Relaxed structures: Pnma TiB(001) on P-6m2 WC(10-10)

4 cells of TiB(001) on 9 of WC(10-10), with [120] along [0001]; the film is strained by +1.1% and −1.5% in the plane and +0.2% along its normal. The learned potential PET-MAD placed the film on the substrate, for up to three pairs of terminations. DFT then relaxed up to 6 Å on each side of the interface, with the rest of the substrate held and the rest of the film rigid, and the same atoms of each slab alone.

The strained slab of Pnma TiB(001) alone (48 B and 48 Ti atoms), relaxed in r2SCAN+rVV10:
96
Lattice="8.4986 0 0 0 8.7147 0 0 0 25.6" pbc="T T F"
Ti 7.227 0.613 6.569
Ti 0.853 2.792 6.569
Ti 2.977 4.971 6.569
Ti 5.102 7.149 6.569
B 5.069 0.621 6.738
B 7.194 2.799 6.738
B 0.82 4.978 6.738
B 2.945 7.156 6.738
Ti 3.006 0.544 7.542
Ti 5.13 2.723 7.542
Ti 7.255 4.902 7.542
Ti 0.881 7.08 7.542
B 0.689 0.766 7.829
B 2.814 2.944 7.829
B 4.939 5.123 7.829
B 7.063 7.302 7.829
B 1.515 2.092 8.677
B 3.639 4.271 8.677
B 5.764 6.45 8.677
B 7.889 8.629 8.677
Ti 5.58 0.095 8.846
Ti 7.704 2.273 8.846
Ti 1.33 4.452 8.846
Ti 3.455 6.631 8.846
Ti 1.344 0.082 9.942
Ti 3.469 2.261 9.942
Ti 5.594 4.439 9.942
Ti 7.718 6.618 9.942
B 5.758 2.094 10.081
B 7.882 4.272 10.081
B 1.508 6.451 10.081
B 3.633 8.63 10.081
B 4.951 0.749 10.997
B 7.076 2.928 10.997
B 0.702 5.106 10.997
B 2.826 7.285 10.997
Ti 7.267 0.552 11.079
Ti 0.893 2.731 11.079
Ti 3.018 4.91 11.079
Ti 5.142 7.088 11.079
Ti 3.007 0.562 12.242
Ti 5.131 2.741 12.242
Ti 7.256 4.92 12.242
Ti 0.882 7.098 12.242
B 0.702 0.749 12.346
B 2.827 2.927 12.346
B 4.951 5.106 12.346
B 7.076 7.285 12.346
B 1.508 2.095 13.255
B 3.632 4.274 13.255
B 5.757 6.452 13.255
B 7.881 8.631 13.255
Ti 5.575 0.101 13.358
Ti 7.7 2.28 13.358
Ti 1.326 4.459 13.358
Ti 3.45 6.637 13.358
Ti 1.314 0.113 14.504
Ti 3.439 2.292 14.504
Ti 5.564 4.471 14.504
Ti 7.688 6.649 14.504
B 5.756 2.096 14.608
B 7.88 4.275 14.608
B 1.506 6.454 14.608
B 3.631 8.633 14.608
B 4.944 0.757 15.512
B 7.068 2.936 15.512
B 0.694 5.115 15.512
B 2.819 7.293 15.512
Ti 7.239 0.581 15.647
Ti 0.865 2.76 15.647
Ti 2.99 4.939 15.647
Ti 5.114 7.117 15.647
Ti 2.994 0.577 16.751
Ti 5.118 2.755 16.751
Ti 7.243 4.934 16.751
Ti 0.869 7.113 16.751
B 0.678 0.771 16.92
B 2.803 2.949 16.92
B 4.927 5.128 16.92
B 7.052 7.307 16.92
B 1.504 2.095 17.771
B 3.629 4.274 17.771
B 5.753 6.453 17.771
B 7.878 8.631 17.771
Ti 5.566 0.127 18.028
Ti 7.69 2.305 18.028
Ti 1.316 4.484 18.028
Ti 3.441 6.662 18.028
B 3.521 0.032 18.889
B 5.646 2.211 18.889
B 7.77 4.389 18.889
B 1.396 6.568 18.889
Ti 1.358 0.043 19.019
Ti 3.483 2.222 19.019
Ti 5.607 4.401 19.019
Ti 7.732 6.58 19.019

The interface (48 B, 45 C, 48 Ti and 45 W atoms), relaxed in r2SCAN+rVV10:
186
Lattice="8.4986 0 0 0 8.7147 0 0 0 38.4" pbc="T T F"
W 2.83 0 6.905
W 5.663 0 6.905
W 8.496 0 6.905
W 2.83 2.904 6.905
W 5.663 2.904 6.905
W 8.496 2.904 6.905
W 2.83 5.809 6.905
W 5.663 5.809 6.905
W 8.496 5.809 6.905
C 1.413 1.452 7.631
C 4.246 1.452 7.631
C 7.079 1.452 7.631
C 1.413 4.357 7.631
C 4.246 4.357 7.631
C 7.079 4.357 7.631
C 1.413 7.262 7.631
C 4.246 7.262 7.631
C 7.079 7.262 7.631
W 2.831 1.452 9.336
W 5.664 1.452 9.336
W 8.497 1.452 9.336
W 2.831 4.357 9.336
W 5.664 4.357 9.336
W 8.497 4.357 9.336
W 2.831 7.262 9.336
W 5.664 7.262 9.336
W 8.497 7.262 9.336
C 1.411 0 10.192
C 4.244 0 10.192
C 7.077 0 10.192
C 1.411 2.905 10.192
C 4.244 2.905 10.192
C 7.077 2.905 10.192
C 1.411 5.81 10.192
C 4.244 5.81 10.192
C 7.077 5.81 10.192
W 0 0 11.866
W 2.833 0 11.866
W 5.666 0 11.866
W 0 2.905 11.866
W 2.833 2.905 11.866
W 5.666 2.905 11.866
W 0 5.81 11.866
W 2.833 5.81 11.866
W 5.666 5.81 11.866
C 1.416 1.452 12.705
C 4.249 1.452 12.705
C 7.082 1.452 12.705
C 1.416 4.357 12.705
C 4.249 4.357 12.705
C 7.082 4.357 12.705
C 1.416 7.262 12.705
C 4.249 7.262 12.705
C 7.082 7.262 12.705
W 0 1.45 14.382
W 2.834 1.463 14.385
W 5.669 1.452 14.381
W 0.003 4.36 14.374
W 2.828 4.353 14.395
W 5.661 4.355 14.372
W 2.831 7.247 14.371
W 5.669 7.269 14.372
W 8.498 7.269 14.388
C 1.403 0.004 15.218
C 4.269 0.001 15.181
C 7.091 0.007 15.246
C 1.411 2.908 15.233
C 7.082 2.893 15.178
C 1.425 5.811 15.232
C 4.236 5.797 15.202
C 7.081 5.829 15.188
C 4.235 2.906 15.254
W 8.492 2.915 16.848
W 5.646 5.848 16.841
W 2.846 8.703 16.772
W 5.688 2.907 16.881
W 2.851 5.801 16.938
W 8.497 5.793 16.88
W 5.676 8.709 16.933
W 8.497 0.035 16.974
W 2.799 2.909 16.98
C 7.094 4.357 17.359
C 4.296 7.245 17.502
C 1.302 1.557 17.739
C 4.182 1.328 17.768
C 7.091 1.518 17.78
C 1.343 4.354 17.785
C 7.055 7.249 17.826
C 1.54 7.327 17.767
C 4.305 4.392 17.883
B 4.59 0.489 19.121
B 6.661 2.422 19.098
B 0.414 4.773 19.087
Ti 6.487 4.795 19.145
B 2.348 6.898 19.129
Ti 2.238 0.562 19.19
Ti 0.076 7.098 19.247
Ti 4.375 2.782 19.275
Ti 5.97 7.545 19.843
Ti 8.175 1.058 19.91
Ti 1.76 3.201 19.903
Ti 3.915 5.456 19.867
B 8.007 3.373 20.036
B 3.703 7.794 20.017
B 5.856 1.192 20.175
B 1.638 5.599 20.176
Ti 3.892 1.041 21.315
B 1.568 1.258 21.342
Ti 6.061 3.194 21.278
Ti 8.163 5.366 21.254
B 5.819 5.613 21.314
Ti 1.777 7.597 21.312
B 7.923 7.802 21.342
B 3.68 3.451 21.356
B 0.237 0.428 22.214
B 2.371 2.615 22.219
B 4.501 4.786 22.193
B 6.622 6.955 22.185
Ti 0.09 2.773 22.349
Ti 4.336 7.129 22.337
Ti 6.452 0.574 22.362
Ti 2.216 4.957 22.358
Ti 2.182 0.616 23.516
Ti 4.313 2.799 23.52
Ti 6.438 4.966 23.496
Ti 0.057 7.148 23.515
B 4.498 0.425 23.625
B 6.622 2.602 23.621
B 0.249 4.784 23.62
B 2.373 6.961 23.624
B 5.815 1.26 24.525
B 7.94 3.439 24.525
B 1.566 5.617 24.525
B 3.69 7.796 24.525
Ti 8.119 1.073 24.63
Ti 1.745 3.252 24.63
Ti 3.87 5.431 24.63
Ti 5.994 7.609 24.63
Ti 3.87 1.072 25.796
Ti 5.995 3.251 25.796
Ti 8.119 5.43 25.796
Ti 1.745 7.608 25.796
B 1.565 1.259 25.9
B 3.69 3.437 25.9
B 5.814 5.616 25.9
B 7.939 7.795 25.9
B 0.246 0.428 26.797
B 2.371 2.606 26.797
B 4.496 4.785 26.797
B 6.62 6.964 26.797
Ti 6.437 0.614 26.904
Ti 0.063 2.793 26.904
Ti 2.188 4.971 26.904
Ti 4.312 7.15 26.904
Ti 2.183 0.617 28.071
Ti 4.307 2.796 28.071
Ti 6.432 4.974 28.071
Ti 0.058 7.153 28.071
B 4.488 0.435 28.18
B 6.612 2.614 28.18
B 0.238 4.792 28.18
B 2.363 6.971 28.18
Ti 8.106 1.09 29.138
B 5.806 1.265 29.087
Ti 1.732 3.268 29.138
B 7.93 3.443 29.087
Ti 3.856 5.447 29.138
B 1.556 5.622 29.087
Ti 5.981 7.626 29.138
B 3.681 7.801 29.087
Ti 3.861 1.085 30.354
Ti 5.985 3.264 30.354
Ti 8.11 5.443 30.354
Ti 1.736 7.622 30.354
B 1.578 1.249 30.512
B 3.703 3.428 30.512
B 5.827 5.606 30.512
B 7.952 7.785 30.512
B 0.189 0.488 31.189
B 2.314 2.667 31.189
B 4.439 4.846 31.189
B 6.563 7.024 31.189
Ti 6.518 0.511 31.457
Ti 0.144 2.689 31.457
Ti 2.269 4.868 31.457
Ti 4.394 7.047 31.457

The strained slab of Pnma TiB(001) alone (48 B and 48 Ti atoms), relaxed in r2SCAN+rVV10:
96
Lattice="8.4986 0 0 0 8.7147 0 0 0 25.6" pbc="T T F"
Ti 2.276 0.521 6.503
Ti 4.401 2.699 6.503
Ti 6.525 4.878 6.503
Ti 0.151 7.057 6.503
B 4.425 0.53 6.849
B 6.55 2.708 6.849
B 0.176 4.887 6.849
B 2.301 7.066 6.849
B 5.813 1.292 7.564
B 7.938 3.471 7.564
B 1.564 5.65 7.564
B 3.688 7.829 7.564
Ti 8.116 1.105 7.652
Ti 1.742 3.283 7.652
Ti 3.867 5.462 7.652
Ti 5.991 7.641 7.652
Ti 3.865 1.104 8.899
B 1.566 1.276 8.9
Ti 5.989 3.282 8.899
B 3.69 3.454 8.9
Ti 8.114 5.461 8.899
B 5.815 5.633 8.9
Ti 1.74 7.64 8.899
B 7.94 7.812 8.9
B 0.244 0.448 9.806
B 2.369 2.627 9.806
B 4.494 4.806 9.806
B 6.618 6.984 9.806
Ti 6.443 0.626 9.927
Ti 0.069 2.805 9.927
Ti 2.194 4.984 9.927
Ti 4.319 7.162 9.927
Ti 2.187 0.633 11.104
Ti 4.312 2.812 11.104
Ti 6.437 4.99 11.104
Ti 0.063 7.169 11.104
B 4.498 0.445 11.219
B 6.623 2.623 11.219
B 0.249 4.802 11.219
B 2.374 6.981 11.219
B 5.817 1.277 12.115
B 7.941 3.456 12.115
B 1.567 5.635 12.115
B 3.692 7.813 12.115
Ti 8.121 1.091 12.22
Ti 1.747 3.269 12.22
Ti 3.872 5.448 12.22
Ti 5.996 7.627 12.22
Ti 3.872 1.09 13.386
Ti 5.996 3.268 13.386
Ti 8.121 5.447 13.386
Ti 1.747 7.626 13.386
B 1.567 1.276 13.49
B 3.692 3.455 13.49
B 5.816 5.633 13.49
B 7.941 7.812 13.49
B 0.248 0.445 14.387
B 2.373 2.624 14.387
B 4.497 4.802 14.387
B 6.622 6.981 14.387
Ti 6.439 0.631 14.494
Ti 0.065 2.81 14.494
Ti 2.189 4.989 14.494
Ti 4.314 7.168 14.494
Ti 2.185 0.634 15.661
Ti 4.309 2.813 15.661
Ti 6.434 4.992 15.661
Ti 0.06 7.17 15.661
B 4.49 0.453 15.77
B 6.614 2.631 15.77
B 0.24 4.81 15.77
B 2.365 6.989 15.77
Ti 8.107 1.107 16.728
B 5.808 1.282 16.677
Ti 1.734 3.286 16.728
B 7.932 3.461 16.677
Ti 3.858 5.464 16.728
B 1.558 5.639 16.677
Ti 5.983 7.643 16.728
B 3.683 7.818 16.677
Ti 3.863 1.103 17.944
Ti 5.987 3.282 17.944
Ti 8.112 5.46 17.944
Ti 1.738 7.639 17.944
B 1.58 1.266 18.102
B 3.705 3.445 18.102
B 5.829 5.624 18.102
B 7.954 7.802 18.102
B 0.191 0.506 18.779
B 2.316 2.684 18.779
B 4.44 4.863 18.779
B 6.565 7.042 18.779
Ti 6.52 0.528 19.047
Ti 0.146 2.707 19.047
Ti 2.271 4.885 19.047
Ti 4.395 7.064 19.047

The interface (48 B, 45 C, 48 Ti and 45 W atoms), relaxed in r2SCAN+rVV10:
186
Lattice="8.4986 0 0 0 8.7147 0 0 0 38.4" pbc="T T F"
W 2.83 0 6.643
W 5.663 0 6.643
W 8.496 0 6.643
W 2.83 2.904 6.643
W 5.663 2.904 6.643
W 8.496 2.904 6.643
W 2.83 5.809 6.643
W 5.663 5.809 6.643
W 8.496 5.809 6.643
C 1.413 1.452 7.369
C 4.246 1.452 7.369
C 7.079 1.452 7.369
C 1.413 4.357 7.369
C 4.246 4.357 7.369
C 7.079 4.357 7.369
C 1.413 7.262 7.369
C 4.246 7.262 7.369
C 7.079 7.262 7.369
W 2.831 1.452 9.074
W 5.664 1.452 9.074
W 8.497 1.452 9.074
W 2.831 4.357 9.074
W 5.664 4.357 9.074
W 8.497 4.357 9.074
W 2.831 7.262 9.074
W 5.664 7.262 9.074
W 8.497 7.262 9.074
C 1.411 0 9.93
C 4.244 0 9.93
C 7.077 0 9.93
C 1.411 2.905 9.93
C 4.244 2.905 9.93
C 7.077 2.905 9.93
C 1.411 5.81 9.93
C 4.244 5.81 9.93
C 7.077 5.81 9.93
W 0 0 11.604
W 2.833 0 11.604
W 5.666 0 11.604
W 0 2.905 11.604
W 2.833 2.905 11.604
W 5.666 2.905 11.604
W 0 5.81 11.604
W 2.833 5.81 11.604
W 5.666 5.81 11.604
C 1.416 1.452 12.443
C 4.249 1.452 12.443
C 7.082 1.452 12.443
C 1.416 4.357 12.443
C 4.249 4.357 12.443
C 7.082 4.357 12.443
C 1.416 7.262 12.443
C 4.249 7.262 12.443
C 7.082 7.262 12.443
W 2.831 1.45 14.12
W 5.666 1.444 14.128
W 0 1.453 14.131
W -0.001 4.354 14.118
W 2.831 4.356 14.106
W 5.667 4.355 14.113
W 0 7.269 14.118
W 2.835 7.263 14.107
W 5.667 7.265 14.126
C 1.421 5.812 14.919
C 4.251 5.812 14.932
C 7.08 5.802 14.944
C 4.258 0.003 14.985
C 1.418 2.913 14.96
C 4.244 2.896 14.954
C 7.097 2.914 14.969
C 1.407 8.713 14.953
C 7.083 8.711 14.969
W 2.811 2.94 16.603
W 5.654 2.917 16.596
W 0.009 5.796 16.58
W 2.831 5.81 16.599
W 5.633 5.827 16.597
W 2.841 8.701 16.598
W 8.495 0.001 16.686
W 0.004 2.906 16.698
W 5.67 8.711 16.697
C 1.521 1.484 17.358
C 7.074 1.467 17.366
C 4.251 4.357 17.372
C 1.428 7.246 17.351
C 7.048 7.154 17.372
C 1.431 4.413 17.465
C 4.192 7.25 17.491
C 4.233 1.417 17.614
C 7.118 4.399 17.588
B 2.719 1.356 18.465
B 7.178 5.945 18.473
B 4.904 3.688 18.594
B 0.852 7.85 18.661
Ti 6.46 2.086 19.237
B 4.084 2.254 19.27
Ti 0.161 4.319 19.302
B 6.309 4.54 19.264
Ti 2.32 6.374 19.273
Ti 4.317 8.566 19.318
B 2.094 0.061 19.527
B 8.464 6.585 19.534
Ti 0.035 8.68 20.444
Ti 2.154 2.132 20.502
Ti 4.299 4.32 20.506
Ti 6.424 6.507 20.502
B 6.206 0.172 20.688
B 8.341 2.365 20.679
B 2 4.509 20.746
B 4.119 6.682 20.755
B 7.038 1.505 21.509
B 0.671 3.678 21.535
B 4.921 8.033 21.547
Ti 4.731 1.685 21.614
Ti 6.861 3.871 21.608
B 2.816 5.835 21.567
Ti 0.523 6.034 21.673
Ti 2.619 8.187 21.671
Ti 0.487 1.677 22.793
Ti 2.623 3.843 22.817
Ti 4.757 6.029 22.823
Ti 6.872 8.223 22.795
B 2.795 1.492 22.907
B 4.928 3.67 22.905
B 7.052 5.855 22.907
B 0.675 8.031 22.918
B 1.991 0.152 23.823
B 4.122 2.322 23.807
B 6.248 4.5 23.806
B 8.364 6.687 23.825
Ti 6.426 2.14 23.911
Ti 0.046 4.322 23.924
Ti 2.174 6.5 23.929
Ti 4.3 8.683 23.925
Ti 2.175 2.14 25.08
Ti 4.3 4.319 25.08
Ti 6.425 6.498 25.08
Ti 0.051 8.677 25.08
B 6.245 0.148 25.184
B 8.369 2.327 25.184
B 1.995 4.505 25.184
B 4.12 6.684 25.184
B 7.05 1.494 26.093
B 0.676 3.673 26.093
B 2.801 5.852 26.093
B 4.926 8.031 26.093
Ti 4.744 1.679 26.196
Ti 6.869 3.858 26.196
Ti 0.494 6.037 26.196
Ti 2.619 8.215 26.196
Ti 0.482 1.692 27.349
Ti 2.607 3.871 27.349
Ti 4.731 6.05 27.349
Ti 6.856 8.228 27.349
B 2.793 1.502 27.438
B 4.918 3.68 27.438
B 7.042 5.859 27.438
B 0.668 8.038 27.438
B 1.987 0.155 28.336
B 4.112 2.333 28.336
B 6.236 4.512 28.336
B 8.361 6.691 28.336
Ti 6.404 2.161 28.495
Ti 0.03 4.34 28.495
Ti 2.155 6.519 28.495
Ti 4.28 8.697 28.495
Ti 2.184 2.139 29.628
Ti 4.309 4.318 29.628
Ti 6.434 6.496 29.628
Ti 0.06 8.675 29.628
B 6.224 0.171 29.718
B 8.348 2.349 29.718
B 1.974 4.528 29.718
B 4.099 6.707 29.718
B 7.055 1.49 30.652
B 0.681 3.669 30.652
B 2.806 5.847 30.652
B 4.931 8.026 30.652
Ti 4.731 1.673 30.754
Ti 6.856 3.851 30.754
Ti 0.482 6.03 30.754
Ti 2.606 8.209 30.754
Ti 0.521 1.681 31.766
Ti 2.646 3.86 31.766
Ti 4.771 6.038 31.766
Ti 6.895 8.217 31.766

The strained slab of Pnma TiB(001) alone (48 B and 48 Ti atoms), relaxed in r2SCAN+rVV10:
96
Lattice="8.4986 0 0 0 8.7147 0 0 0 26.88" pbc="T T F"
B 3.021 1.27 6.985
B 5.146 3.448 6.985
B 7.27 5.627 6.985
B 0.896 7.806 6.985
B 2.098 0.043 7.398
B 4.223 2.221 7.398
B 6.347 4.4 7.398
B 8.472 6.578 7.398
Ti 6.598 1.98 7.6
Ti 0.224 4.159 7.6
Ti 2.348 6.338 7.6
Ti 4.473 8.516 7.6
Ti 0.003 0.035 8.725
Ti 2.127 2.214 8.725
Ti 4.252 4.393 8.725
Ti 6.377 6.571 8.725
B 6.249 0.162 8.958
B 8.374 2.341 8.958
B 2 4.519 8.958
B 4.125 6.698 8.958
B 7.044 1.518 9.794
Ti 4.732 1.708 9.793
B 0.67 3.697 9.794
Ti 6.857 3.886 9.793
B 2.794 5.875 9.794
Ti 0.483 6.065 9.793
B 4.919 8.054 9.794
Ti 2.607 8.244 9.793
Ti 0.519 1.671 11.04
Ti 2.643 3.85 11.04
Ti 4.768 6.029 11.04
Ti 6.893 8.207 11.04
B 2.815 1.499 11.096
B 4.94 3.678 11.096
B 7.065 5.856 11.096
B 0.691 8.035 11.096
B 2.017 0.144 12
B 4.141 2.322 12
B 6.266 4.501 12
B 8.391 6.68 12
Ti 6.437 2.149 12.12
Ti 0.063 4.328 12.12
Ti 2.188 6.506 12.12
Ti 4.312 8.685 12.12
Ti 2.191 2.145 13.278
Ti 4.316 4.323 13.278
Ti 6.44 6.502 13.278
Ti 0.066 8.681 13.278
B 6.26 0.152 13.382
B 8.385 2.331 13.382
B 2.011 4.51 13.382
B 4.135 6.689 13.382
B 7.066 1.499 14.291
B 0.692 3.678 14.291
B 2.816 5.856 14.291
B 4.941 8.035 14.291
Ti 4.759 1.684 14.394
Ti 6.884 3.862 14.394
Ti 0.51 6.041 14.394
Ti 2.634 8.22 14.394
Ti 0.498 1.697 15.547
Ti 2.622 3.875 15.547
Ti 4.747 6.054 15.547
Ti 6.872 8.233 15.547
B 2.808 1.506 15.636
B 4.933 3.685 15.636
B 7.058 5.863 15.636
B 0.684 8.042 15.636
B 2.002 0.159 16.534
B 4.127 2.338 16.534
B 6.252 4.516 16.534
B 8.377 6.695 16.534
Ti 6.42 2.166 16.693
Ti 0.046 4.344 16.693
Ti 2.17 6.523 16.693
Ti 4.295 8.702 16.693
Ti 2.2 2.143 17.826
Ti 4.324 4.322 17.826
Ti 6.449 6.501 17.826
Ti 0.075 8.679 17.826
B 6.239 0.175 17.917
B 8.364 2.353 17.917
B 1.99 4.532 17.917
B 4.115 6.711 17.917
B 7.071 1.494 18.851
B 0.697 3.673 18.851
B 2.821 5.852 18.851
B 4.946 8.03 18.851
Ti 4.746 1.677 18.952
Ti 6.871 3.855 18.952
Ti 0.497 6.034 18.952
Ti 2.622 8.213 18.952
Ti 0.537 1.685 19.964
Ti 2.662 3.864 19.964
Ti 4.786 6.043 19.964
Ti 6.911 8.221 19.964
